Relaxed crystal structures

Ni8Zn5Sn3 (Pm-3m), relaxed in r2SCAN:
{"group": "Pm-3m", "cell": {"a": 5.921}, "sites": [["Ni", "8g", 0.2438, 0.2438, 0.2438], ["Sn", "3c", 0, 0.5, 0.5], ["Zn", "1a", 0, 0, 0], ["Zn", "1b", 0.5, 0.5, 0.5], ["Zn", "3d", 0.5, 0, 0]]}

Rh8Cd5Sn3 (Pm-3m), relaxed in r2SCAN:
{"group": "Pm-3m", "cell": {"a": 6.385}, "sites": [["Rh", "8g", 0.2541, 0.2541, 0.2541], ["Sn", "3c", 0, 0.5, 0.5], ["Cd", "1a", 0, 0, 0], ["Cd", "1b", 0.5, 0.5, 0.5], ["Cd", "3d", 0.5, 0, 0]]}

Rh8Hg3Zn2Sn3 (Pm-3m), relaxed in r2SCAN:
{"group": "Pm-3m", "cell": {"a": 6.333}, "sites": [["Rh", "8g", 0.2571, 0.2571, 0.2571], ["Sn", "3c", 0, 0.5, 0.5], ["Zn", "1a", 0, 0, 0], ["Zn", "1b", 0.5, 0.5, 0.5], ["Hg", "3d", 0.5, 0, 0]]}

Rh8Hg2Cd3Sn3 (Pm-3m), relaxed in r2SCAN:
{"group": "Pm-3m", "cell": {"a": 6.405}, "sites": [["Rh", "8g", 0.2543, 0.2543, 0.2543], ["Sn", "3c", 0, 0.5, 0.5], ["Hg", "1a", 0, 0, 0], ["Hg", "1b", 0.5, 0.5, 0.5], ["Cd", "3d", 0.5, 0, 0]]}

Rh8Hg3Zn3Sn2 (Pm-3m), relaxed in r2SCAN:
{"group": "Pm-3m", "cell": {"a": 6.277}, "sites": [["Rh", "8g", 0.2554, 0.2554, 0.2554], ["Zn", "3c", 0, 0.5, 0.5], ["Sn", "1a", 0, 0, 0], ["Sn", "1b", 0.5, 0.5, 0.5], ["Hg", "3d", 0.5, 0, 0]]}

Ni8Zn3Ga3Sn2 (Pm-3m), no spin, relaxed in r2SCAN:
{"group": "Pm-3m", "cell": {"a": 5.877}, "sites": [["Ni", "8g", 0.2516, 0.2516, 0.2516], ["Ga", "3c", 0, 0.5, 0.5], ["Sn", "1a", 0, 0, 0], ["Sn", "1b", 0.5, 0.5, 0.5], ["Zn", "3d", 0.5, 0, 0]]}
